Relaxed point defects in MgHg2S3 (Imm2)

Each is one defect in a periodic cell, named by the atoms that it adds and removes. Nearby atoms may have rearranged, and its site needn't be the most stable one. Unless it was free, the lattice is the bulk crystal's, which may come from another functional.

Mg in place of one S atom (Hg16Mg9S23, charge -2), relaxed in r2SCAN+rVV10:
48
Lattice="8.251 0 -5.7812 -8.251 0 -5.7812 0 12.3126 0" pbc="T T T"
Hg -0.01 8.188 -11.478
Mg 0 0.52 -11.391
Hg -0.012 3.531 -11.166
S 0.001 10.579 -10.118
S 0.004 6.176 -10.034
Hg 1.83 1.782 -9.563
Hg -1.842 1.761 -9.534
Mg -2.037 6.075 -8.741
Mg 2.051 6.067 -8.743
Hg 2.121 10.135 -8.623
Hg -2.15 10.156 -8.632
Mg -0.005 0.199 -8.387
S -1.998 3.985 -7.541
S 2.007 3.972 -7.545
S -2.084 8.036 -7.254
S -6.207 4.429 -7.17
S 6.217 4.432 -7.168
S 2.075 8.026 -7.245
S -6.168 8.227 -7.222
S 6.169 8.24 -7.237
S -6.181 0.209 -7.022
S 6.183 0.213 -7.022
S 1.888 12.061 -6.864
S -1.889 12.042 -6.843
Hg 0.003 3.984 -5.998
Hg -3.978 4.155 -6.032
Hg 3.977 4.182 -6.026
Mg -4.052 0.116 -5.775
Mg 4.046 0.132 -5.782
Hg -0.015 8.089 -5.762
Hg -4.131 8.202 -5.661
Hg 4.132 8.22 -5.681
Mg 0.006 12.128 -5.31
S -3.892 2.125 -4.469
S 3.894 2.139 -4.474
S 4.095 10.428 -4.354
S -0.001 2.012 -4.296
S 0.013 6.028 -4.265
S -4.116 10.419 -4.341
S -4.087 6.138 -4.226
S 4.11 6.158 -4.237
S 0.005 10.079 -4.104
Mg -2.037 6.258 -2.932
Mg 2.063 6.256 -2.93
Hg -2.039 2.382 -2.773
Hg 2.036 2.38 -2.777
Hg -2.109 10.479 -2.696
Hg 2.106 10.461 -2.673

Mg in place of one S atom (Hg16Mg9S23, charge +3, atomic moments summing to 0.5 μB), loosely relaxed in r2SCAN+rVV10:
48
Lattice="8.251 0 -5.7812 -8.251 0 -5.7812 0 12.3126 0" pbc="T T T"
S -0.026 10.258 -10.078
S -0.031 5.915 -9.989
Hg -1.869 1.787 -8.981
Mg -2.163 6.188 -8.686
Mg 2.116 6.153 -8.713
Hg 2.152 10.122 -8.743
Mg -0.068 3.879 -8.633
Hg -2.13 10.201 -8.587
Hg 2.615 1.879 -8.369
S -2.085 4.126 -7.305
S 1.941 4.097 -7.32
S 1.984 8.082 -7.278
S -2.034 8.091 -7.24
S 6.118 8.067 -7.234
S -2.051 12.297 -7.169
S 2.05 12.16 -7.135
S 6.158 12.249 -7.084
S -6.209 12.271 -7.069
Mg -4.105 12.302 -5.864
Mg -0.018 12.263 -5.857
Hg -4.11 8.291 -5.825
Hg 4.01 8.261 -5.812
Mg 4.093 12.183 -5.799
Hg -0.021 8.292 -5.722
Hg 4.292 4.09 -5.568
Hg -4.253 4.182 -5.628
Hg -0.211 4.209 -5.474
S 0.065 1.942 -4.46
S 4.128 1.883 -4.44
S -4.044 1.97 -4.447
S -4.081 10.367 -4.404
S -4.134 6.236 -4.267
S 4.102 6.182 -4.286
S 4.113 10.282 -4.33
S 0.001 10.376 -4.324
S -0.008 6.247 -4.137
Hg -1.906 1.815 -2.943
Hg 2.085 1.87 -2.922
Mg 2.103 6.104 -2.939
Mg -2.125 6.153 -2.941
Hg -2.074 10.16 -2.886
Hg 2.062 10.187 -2.863
S -2.217 4.064 -1.641
S 2.128 4.07 -1.565
S 2.068 8.047 -1.471
Hg -0.069 4.505 -0.558
Hg -0.029 8.394 -0.177
Mg -0.027 11.975 -0.164

Mg in place of one S atom (Hg16Mg9S23, charge -1, atomic moments summing to 0.6 μB), loosely relaxed in r2SCAN+rVV10:
48
Lattice="8.251 0 -5.7812 -8.251 0 -5.7812 0 12.3126 0" pbc="T T T"
Mg -0.012 0.322 -11.489
Hg 0.004 3.879 -11.125
S 0.002 10.559 -10.089
S 0.006 6.287 -9.911
Hg -1.764 1.938 -9.67
Hg 1.751 1.974 -9.701
Mg -2.083 6.098 -8.672
Mg 2.099 6.096 -8.673
Hg 2.155 10.149 -8.607
Hg -2.174 10.156 -8.621
Mg -0.011 0.216 -8.498
S -2.02 3.981 -7.53
S 2.033 3.98 -7.527
S -2.089 8.068 -7.217
S 2.079 8.065 -7.21
S -6.141 8.198 -7.216
S 6.135 8.207 -7.224
S -6.229 4.332 -7.1
S 6.248 4.334 -7.09
S -6.175 0.157 -7.017
S 6.168 0.158 -7.036
S -1.893 12.169 -6.972
S 1.892 12.197 -6.997
Hg 0.005 3.998 -6.017
Hg -3.945 4.114 -5.949
Hg 3.95 4.138 -5.941
Mg -4.024 0.104 -5.801
Mg 4.022 0.12 -5.812
Hg -0.014 8.08 -5.72
Hg -4.111 8.179 -5.612
Hg 4.105 8.197 -5.619
Mg 0.006 12.185 -5.413
S -3.903 2.065 -4.419
S 3.9 2.079 -4.427
S -4.103 10.413 -4.359
S 4.085 10.427 -4.365
S 0.001 2.027 -4.314
S 0.007 6.015 -4.24
S -4.068 6.104 -4.191
S 4.088 6.122 -4.194
S 0.007 10.144 -4.167
Mg -2.018 6.192 -2.872
Mg 2.034 6.191 -2.876
Hg -2.02 2.317 -2.781
Hg 2.022 2.301 -2.779
Hg -2.094 10.431 -2.735
Hg 2.09 10.427 -2.708
Hg -0.009 8.103 -0.052

Hg in place of one S atom (Hg17Mg8S23, charge -2), loosely relaxed in r2SCAN+rVV10:
48
Lattice="8.251 0 -5.7812 -8.251 0 -5.7812 0 12.3126 0" pbc="T T T"
Mg 0.054 12.3 -11.424
Hg -0.056 3.998 -11.349
S 0.017 10.199 -10.166
Hg 1.723 2.437 -9.949
S -0.007 6.288 -9.922
Hg -1.857 2.736 -9.653
Hg -0.163 0.695 -8.771
Mg 2.043 6.117 -8.633
Mg -2.063 6.152 -8.64
Hg -2.036 10.267 -8.536
Hg 2.008 10.277 -8.503
S 2.01 3.998 -7.475
S -2.075 4.145 -7.294
S -6.186 4.336 -7.205
S -2.093 8.096 -7.178
S 2.076 8.075 -7.181
S -6.173 0.084 -6.98
S 2.013 12.251 -6.966
S 6.246 0.075 -6.944
S -2.01 12.165 -6.862
Hg 0.038 3.998 -5.91
Hg 3.984 4.003 -5.949
Hg -4.054 3.976 -5.785
Mg 4.09 0.003 -5.749
Hg -0.01 8.112 -5.706
Hg 4.15 8.147 -5.676
Mg -4.091 12.293 -5.68
Hg -4.15 8.146 -5.638
Mg 0.039 12.158 -5.561
S 3.936 1.969 -4.372
S -3.958 1.92 -4.27
S 0.046 1.947 -4.329
S -4.172 10.307 -4.266
S 4.186 10.324 -4.326
S 0.026 6.037 -4.22
S -4.149 6.088 -4.179
S 4.164 6.061 -4.24
S 0.023 10.189 -4.175
Mg -2.057 6.185 -2.96
Mg 2.109 6.19 -2.956
Hg -1.948 2.149 -2.781
Hg 2.034 2.22 -2.75
Hg -2.109 10.402 -2.765
Hg 2.158 10.398 -2.768
S -2.056 4.3 -1.466
S -2.098 8.148 -1.51
S 2.13 8.154 -1.505
Hg 0.011 8.1 -0.088

Hg in place of one S atom (Hg17Mg8S23, charge -4), relaxed in r2SCAN+rVV10:
48
Lattice="8.251 0 -5.7812 -8.251 0 -5.7812 0 12.3126 0" pbc="T T T"
Hg -0.089 7.951 -11.449
S 0.055 10.192 -10.247
S -0.069 6.065 -9.891
Hg 1.604 3.339 -9.482
Hg -1.507 3.128 -9.334
Hg 0.228 0.84 -9.11
Mg 1.959 6.238 -8.571
Hg -1.953 10.536 -8.635
Hg 2.053 10.538 -8.56
Mg -2.04 6.286 -8.531
S -2.086 8.314 -7.21
S 2.016 8.279 -7.24
S -6.082 12.219 -7.15
S 6.137 12.181 -7.104
S -2.016 0.081 -6.993
S 2.091 0.058 -6.875
S -2.174 4.46 -6.945
S 2.101 4.506 -6.871
Hg -4.187 8.035 -5.783
Hg 4.083 8.022 -5.778
Mg -4.065 12.247 -5.773
Hg -4.263 3.858 -5.693
Hg 4.223 3.892 -5.727
Hg -0.048 4.006 -5.725
Hg -0.034 8.099 -5.716
Mg -0.002 12.245 -5.676
Mg 4.156 12.263 -5.683
S -4.224 10.243 -4.397
S 4.234 10.217 -4.371
S -4.171 1.787 -4.259
S -0.024 1.918 -4.276
S 0.005 10.264 -4.274
S 4.268 1.867 -4.234
S -4.247 6.139 -4.144
S 4.21 6.145 -4.129
S -0.037 6.17 -4.109
Hg 2.155 2.104 -2.922
Mg -2.16 6.143 -2.926
Mg 2.102 6.143 -2.941
Hg -2.172 10.222 -2.919
Hg 2.183 10.208 -2.881
Hg -2.167 2.086 -2.815
S -2.068 4.249 -1.487
S 2.073 4.229 -1.538
S -2.105 8.099 -1.502
S 2.002 8.083 -1.486
Hg 0.005 2.563 -0.34
Mg 0.042 12.175 -0.167

Hg in place of one S atom (Hg17Mg8S23, charge -1, atomic moments summing to 0.7 μB), relaxed in r2SCAN+rVV10:
48
Lattice="8.251 0 -5.7812 -8.251 0 -5.7812 0 12.3126 0" pbc="T T T"
Hg 0.033 3.872 -11.318
S 0.032 10.126 -10.142
S -0.014 6.245 -9.951
Hg -1.806 2.848 -9.585
Hg 1.748 2.567 -9.473
Hg -0.191 0.607 -8.913
Mg 2.028 6.208 -8.659
Mg -2.056 6.195 -8.648
Hg -2.055 10.217 -8.533
Hg 2.053 10.361 -8.487
S -2.029 4.168 -7.303
S 1.989 4.157 -7.349
S -6.119 8.128 -7.274
S 2.093 8.143 -7.194
S -2.093 8.094 -7.144
S 2.056 0.042 -6.978
S -6.169 0.053 -7.026
S 6.233 0.058 -7.005
S -1.986 12.22 -6.946
Hg -4.07 4.061 -5.87
Hg 4.058 4.051 -5.949
Hg 0.002 3.993 -5.773
Mg -8.207 12.11 -5.763
Mg -4.08 12.309 -5.754
Hg 0.023 8.116 -5.72
Mg 4.126 12.309 -5.743
Hg 4.134 8.122 -5.645
Hg -4.158 8.179 -5.611
Mg 0.052 12.176 -5.619
S -4.079 1.975 -4.367
S 4.072 1.994 -4.371
S -0.012 1.92 -4.307
S -4.168 10.35 -4.296
S 4.186 10.319 -4.325
S 4.133 6.049 -4.193
S -4.158 6.08 -4.193
S 0.006 6.068 -4.198
S 0.019 10.213 -4.217
Mg 2.069 6.145 -2.904
Mg -2.08 6.169 -2.938
Hg -2.082 2.132 -2.811
Hg 2.065 2.13 -2.843
Hg -2.107 10.347 -2.797
Hg 2.137 10.328 -2.803
S -2.013 4.256 -1.466
S -2.125 8.137 -1.499
S 2.001 4.22 -1.417
Hg -0.001 8.05 -0.11

Hg in place of one S atom (Hg17Mg8S23, charge -3, atomic moments summing to 0.7 μB), relaxed in r2SCAN+rVV10:
48
Lattice="8.251 0 -5.7812 -8.251 0 -5.7812 0 12.3126 0" pbc="T T T"
Hg -0.063 7.895 -11.411
S 0.038 10.137 -10.252
S -0.032 5.925 -9.936
Hg -1.496 2.966 -9.187
Hg 1.412 3.157 -9.241
Hg 0.164 0.608 -9.075
Mg -2.009 6.264 -8.584
Mg 1.963 6.289 -8.602
Hg -1.979 10.521 -8.576
Hg 2.082 10.499 -8.541
S -2.072 8.277 -7.234
S 2.033 8.272 -7.216
S -6.078 12.237 -7.189
S 6.143 12.221 -7.157
S -2.148 4.426 -6.999
S 2.1 4.453 -6.996
S -2.039 0.107 -6.936
S 2.106 0.069 -6.865
Hg 4.26 4.028 -5.77
Hg -4.185 8.102 -5.794
Hg 4.141 8.097 -5.775
Mg -4.124 0.033 -5.731
Mg 4.198 0.002 -5.695
Hg -4.279 3.995 -5.728
Hg -0.029 3.996 -5.703
Hg -0.038 8.13 -5.711
Mg 0.012 12.263 -5.653
S -4.212 10.297 -4.398
S 4.25 10.271 -4.369
S 4.365 1.971 -4.271
S 0.006 10.268 -4.274
S -4.387 1.944 -4.242
S -0.012 1.936 -4.247
S -4.235 6.169 -4.157
S -0.015 6.151 -4.152
S 4.2 6.159 -4.152
Hg -2.253 2.095 -2.895
Hg 2.226 2.117 -2.923
Mg -2.134 6.129 -2.941
Mg 2.097 6.145 -2.932
Hg -2.165 10.201 -2.901
Hg 2.181 10.193 -2.896
S -2.015 4.221 -1.515
S 2.024 4.224 -1.523
S -2.071 8.08 -1.51
S 2.009 8.086 -1.49
Hg 0.013 2.545 -0.316
Mg 0.044 12.133 -0.208

One Mg vacancy (Hg32Mg15S48, charge -2), relaxed in r2SCAN+rVV10:
95
Lattice="8.251 0 -11.5624 8.251 0 11.5624 8.251 -12.3126 0" pbc="T T T"
S 12.377 -6.157 -9.95
Hg 14.598 -10.315 -8.72
Hg 10.152 -2.004 -8.715
Mg 14.442 -6.167 -8.646
Mg 10.311 -6.146 -8.648
S 14.429 -8.176 -7.262
S 10.322 -4.14 -7.26
S 6.186 0.001 -7.063
S 10.318 -0.002 -7.063
Hg 16.496 -8.195 -5.761
Hg 8.253 -4.12 -5.758
Mg 4.137 0.001 -5.758
Mg 8.252 0 -5.777
Mg 12.368 0 -5.758
Hg 12.38 -8.215 -5.734
Hg 12.369 -4.101 -5.732
S 12.327 -10.339 -4.322
S 16.5 -10.337 -4.343
S 8.251 -1.977 -4.343
S 12.422 -1.974 -4.324
S 12.377 -6.158 -4.176
S 16.502 -6.176 -4.171
S 8.252 -6.139 -4.17
Hg 14.411 -10.291 -2.855
Hg 18.587 -10.292 -2.854
Mg 6.189 -6.153 -2.859
Mg 10.315 -6.154 -2.858
Mg 14.44 -6.161 -2.859
Mg 18.565 -6.161 -2.86
Hg 6.164 -2.022 -2.853
Hg 10.339 -2.023 -2.854
Hg 10.303 -10.436 -2.681
Hg 14.443 -1.876 -2.685
S 10.274 -8.136 -1.463
S 14.473 -4.177 -1.466
S 14.421 -8.147 -1.441
S 18.576 -8.147 -1.442
S 6.173 -4.167 -1.441
S 10.329 -4.167 -1.441
S 6.192 0 -1.266
S 10.315 -0.001 -1.266
S 22.797 -12.311 -1.09
S 1.963 -0.004 -1.091
Hg 12.309 -8.212 0.044
Hg 20.688 -8.209 0.04
Hg 4.06 -4.104 0.043
Hg 12.438 -4.103 0.045
Mg 4.1 -0.001 0.015
Mg 8.253 0.001 0.042
Mg 12.408 0 0.015
Hg 8.245 -8.342 0.141
Hg 16.498 -8.155 0.059
Hg 8.25 -4.151 0.058
Hg 16.499 -3.961 0.132
S 8.25 -10.552 1.272
S 16.501 -1.758 1.276
S 12.35 -10.338 1.46
S 16.5 -10.321 1.451
S 20.646 -10.335 1.457
S 4.104 -1.978 1.459
S 8.251 -1.989 1.453
S 12.401 -1.977 1.46
S 8.252 -6.192 1.606
S 12.377 -6.157 1.613
S 16.503 -6.114 1.603
Hg 10.145 -10.316 2.851
Hg 14.405 -10.283 2.943
Hg 18.592 -10.28 2.943
Mg 10.312 -6.167 2.917
Mg 14.444 -6.147 2.914
Hg 6.156 -2.034 2.944
Hg 10.346 -2.031 2.943
Hg 14.605 -2.003 2.853
S 10.317 -8.175 4.301
S 14.454 -8.127 4.338
S 18.546 -8.125 4.338
S 6.205 -4.188 4.34
S 10.295 -4.186 4.339
S 14.434 -4.141 4.303
S 6.2 -0.001 4.522
S 10.305 0 4.522
Hg 12.366 -8.212 5.826
Hg 12.382 -4.102 5.826
Hg 16.499 -8.242 5.891
Hg 8.249 -4.07 5.893
Mg 8.253 -0.001 5.858
S 12.42 -10.337 7.237
S 12.334 -1.976 7.236
S 16.502 -10.343 7.289
S 8.251 -1.97 7.29
S 12.377 -6.157 7.386
Hg 14.441 -10.438 8.872
Hg 10.312 -1.877 8.87
S 14.474 -8.137 10.096
S 10.277 -4.177 10.096

One Hg vacancy (Hg31Mg16S48, charge -2), relaxed in r2SCAN+rVV10:
95
Lattice="8.251 0 -11.5624 8.251 0 11.5624 8.251 -12.3126 0" pbc="T T T"
S 12.372 -6.169 -9.967
Hg 14.589 -10.328 -8.844
Mg 10.309 -6.13 -8.676
Hg 10.324 -1.952 -8.639
S 14.405 -8.177 -7.308
S 10.318 -4.137 -7.268
S 14.426 -12.232 -7.081
S 18.578 -12.235 -7.083
Hg 16.499 -8.178 -5.89
Mg 16.503 -12.276 -5.784
Hg 12.399 -8.248 -5.779
Hg 8.252 -4.156 -5.753
Hg 12.376 -4.173 -5.745
S 16.504 -10.288 -4.37
S 8.249 -1.966 -4.394
S 12.371 -1.991 -4.378
S 12.311 -10.35 -4.332
S 8.251 -6.168 -4.207
S 12.364 -6.194 -4.181
S 16.504 -6.183 -4.217
Hg 14.416 -10.2 -2.896
Hg 18.592 -10.201 -2.893
Mg 14.447 -6.133 -2.901
Hg 6.194 -2.011 -2.856
Hg 10.3 -2.012 -2.855
Hg 10.271 -10.026 -2.768
Mg 6.205 -6.193 -2.843
Mg 10.3 -6.191 -2.846
Hg 14.431 -1.916 -2.846
S 6.226 -4.153 -1.482
S 10.279 -4.153 -1.482
S 14.429 -4.133 -1.501
S 14.413 -8.094 -1.447
S 18.592 -8.094 -1.445
S 14.441 -12.265 -1.325
S 18.564 -12.266 -1.324
S 10.311 -12.238 -1.306
S 22.692 -12.24 -1.305
S 6.477 -8.054 -1.326
S 10.028 -8.05 -1.329
Hg 12.183 -8.139 -0.13
Hg 20.822 -8.14 -0.131
Mg 12.379 -12.282 -0.013
Mg 16.502 -12.292 -0.02
Mg 20.625 -12.282 -0.011
Mg 8.251 -12.242 0.031
Hg 16.501 -8.198 0.025
Hg 4.161 -4.176 0.013
Hg 12.347 -4.18 0.011
Hg 16.505 -4.089 -0.017
Hg 8.254 -4.378 0.156
S 8.252 -10.132 1.194
S 8.247 -2.014 1.327
S 12.376 -10.281 1.369
S 16.505 -10.331 1.427
S 20.631 -10.282 1.37
S 4.112 -1.973 1.381
S 12.382 -1.975 1.38
S 16.496 -1.949 1.418
S 8.252 -6.358 1.575
S 12.383 -6.17 1.597
S 16.503 -6.124 1.575
Hg 10.169 -10.332 2.717
Hg 6.208 -2.02 2.849
Hg 10.283 -2.021 2.848
Hg 14.386 -10.221 2.883
Hg 18.624 -10.218 2.887
Mg 6.235 -6.164 2.852
Mg 10.269 -6.162 2.854
Mg 14.446 -6.129 2.887
Hg 14.413 -1.948 2.926
S 10.343 -8.178 4.252
S 14.456 -8.11 4.318
S 18.542 -8.108 4.32
S 6.172 -4.168 4.28
S 10.335 -4.167 4.284
S 14.437 -4.135 4.294
S 14.442 -12.302 4.437
S 18.562 -12.302 4.437
Mg 8.251 -0.043 5.746
Hg 12.345 -8.248 5.78
Hg 8.253 -4.156 5.76
Hg 12.384 -4.172 5.822
Mg 4.151 -0.002 5.775
Mg 12.351 -0.001 5.776
Hg 16.496 -8.282 5.867
S 12.442 -10.351 7.229
S 16.503 -10.412 7.212
S 8.246 -2.009 7.185
S 12.375 -1.99 7.186
S 12.393 -6.197 7.382
Mg 10.309 -6.132 8.662
Hg 10.309 -1.914 8.715
Hg 14.481 -10.03 8.793
S 10.328 -4.131 10.061
